Relaxed structures: Im-3m Li(110) on Pnma NiSi(001)

8 cells of Li(110) on 4 of NiSi(001), with [1-11] along [1-10]; the film is strained by +1.5% and −1.8% in the plane and +0.6% along its normal. The learned potential PET-MAD placed the film on the substrate, for up to three pairs of terminations. DFT then relaxed up to 6 Å on each side of the interface, with the rest of the substrate held and the rest of the film rigid, and the same atoms of each slab alone.

The interface (Li40Ni40Si40), relaxed in r2SCAN+rVV10:
120
Lattice="3.3285 5.109 0 -9.9855 5.109 0 0 0 38.4" pbc="T T F"
Si -0.831 0.936 7.279
Si -7.488 6.045 7.279
Si -4.159 6.045 7.279
Si -0.831 6.045 7.279
Ni -2.497 2.421 7.696
Ni 0.832 2.421 7.696
Ni -5.825 7.53 7.696
Ni -2.497 7.53 7.696
Ni -9.153 5.022 8.358
Ni -5.824 5.022 8.358
Ni -2.496 5.022 8.358
Ni 0.833 5.022 8.358
Si -4.161 3.463 8.834
Si -0.832 3.463 8.834
Si -7.489 8.572 8.834
Si -4.161 8.572 8.834
Si -2.496 1.612 9.851
Si 0.832 1.612 9.851
Si -5.825 6.721 9.851
Si -2.496 6.721 9.851
Ni -7.489 5.133 10.406
Ni -4.161 5.133 10.406
Ni -0.832 5.133 10.406
Ni 2.496 5.133 10.406
Ni -4.161 2.599 11.067
Ni -0.832 2.599 11.067
Ni -7.489 7.708 11.067
Ni -4.161 7.708 11.067
Si -5.824 4.193 11.663
Si -2.496 4.193 11.663
Si 0.833 4.193 11.663
Si -5.824 9.302 11.663
Si -0.832 0.914 12.578
Si -7.489 6.023 12.578
Si -4.161 6.023 12.578
Si -0.832 6.023 12.578
Ni -2.496 2.513 13.167
Ni 0.832 2.513 13.167
Ni -5.825 7.622 13.167
Ni -2.496 7.622 13.167
Ni -9.153 5.068 13.849
Ni -5.825 5.068 13.849
Ni -2.496 5.068 13.849
Ni 0.832 5.068 13.849
Si -4.161 3.469 14.438
Si -0.832 3.469 14.438
Si -7.489 8.578 14.438
Si -4.161 8.578 14.438
Si -2.518 1.632 15.374
Si 0.85 1.633 15.374
Si -5.839 6.744 15.371
Si -2.477 6.742 15.37
Ni -4.156 5.144 15.906
Ni 2.495 5.145 15.906
Ni -7.486 5.146 15.976
Ni -0.838 5.141 15.98
Ni -0.834 2.619 16.583
Ni -4.157 7.731 16.579
Ni -4.165 2.557 16.675
Ni -7.487 7.674 16.672
Si -5.825 4.179 17.235
Si -2.495 4.171 17.242
Si 0.826 4.176 17.233
Si -5.819 9.29 17.228
Si -0.839 0.905 18.039
Si -4.16 6.016 18.033
Si -7.476 6.111 18.375
Si -0.851 6.112 18.399
Ni -2.312 2.52 18.793
Ni 0.635 2.529 18.79
Ni -5.619 7.643 18.784
Ni -2.702 7.638 18.784
Ni -9.312 5.043 19.336
Ni -5.641 5.036 19.35
Ni 0.989 5.032 19.345
Ni -2.692 5.022 19.361
Si -4.177 3.329 19.827
Si -7.482 8.471 19.775
Si -7.481 3.922 20.023
Si -0.846 3.912 20.019
Li -0.815 1.332 20.889
Li -4.156 6.489 20.919
Li -7.483 6.237 21.082
Li -0.889 6.195 21.185
Li -2.613 3.588 21.728
Li 0.967 3.651 21.705
Li -5.955 8.826 21.722
Li -5.686 3.791 21.758
Li -2.016 1.465 23.809
Li -3.26 5.483 23.845
Li -9.096 6.316 23.84
Li -0.636 4.214 23.948
Li -6.106 6.019 23.86
Li -4.27 8.456 23.99
Li -4.579 2.658 24.071
Li -7.457 8.831 24.144
Li 0.326 2.875 26.416
Li -2.586 3.514 26.416
Li -5.499 4.152 26.416
Li -8.411 4.791 26.416
Li 1.99 5.43 26.416
Li -0.922 6.068 26.416
Li -3.834 6.707 26.416
Li -6.747 7.345 26.416
Li -1.962 1.919 28.843
Li -4.874 2.558 28.843
Li -0.297 4.474 28.843
Li -3.21 5.112 28.843
Li -6.122 5.751 28.843
Li -9.035 6.39 28.843
Li -4.458 8.306 28.843
Li -7.37 8.944 28.843
Li 0.327 2.878 31.217
Li -2.585 3.517 31.217
Li -5.498 4.155 31.217
Li -8.41 4.794 31.217
Li 1.991 5.433 31.217
Li -0.921 6.071 31.217
Li -3.833 6.71 31.217
Li -6.746 7.348 31.217

The strained slab of Im-3m Li(110) alone (Li40), relaxed in r2SCAN+rVV10:
40
Lattice="3.3285 5.109 0 -9.9855 5.109 0 0 0 23.04" pbc="T T F"
Li 0.331 2.88 6.722
Li -2.582 3.518 6.722
Li -5.494 4.157 6.722
Li -8.406 4.796 6.722
Li 1.995 5.434 6.722
Li -0.917 6.073 6.722
Li -3.83 6.712 6.722
Li -6.742 7.35 6.722
Li -1.956 1.921 9.094
Li -4.869 2.56 9.094
Li -0.292 4.476 9.094
Li -3.205 5.115 9.094
Li -6.117 5.753 9.094
Li -9.03 6.392 9.094
Li -4.453 8.308 9.094
Li -7.365 8.946 9.094
Li 0.331 2.876 11.517
Li -2.581 3.515 11.517
Li -5.494 4.154 11.517
Li -8.406 4.792 11.517
Li 1.996 5.431 11.517
Li -0.917 6.069 11.517
Li -3.829 6.708 11.517
Li -6.742 7.347 11.517
Li -1.957 1.921 13.944
Li -4.869 2.559 13.944
Li -0.292 4.475 13.944
Li -3.205 5.114 13.944
Li -6.117 5.752 13.944
Li -9.03 6.391 13.944
Li -4.453 8.307 13.944
Li -7.365 8.945 13.944
Li 0.332 2.879 16.317
Li -2.58 3.518 16.317
Li -5.493 4.157 16.317
Li -8.405 4.795 16.317
Li 1.996 5.434 16.317
Li -0.916 6.072 16.317
Li -3.828 6.711 16.317
Li -6.741 7.35 16.317
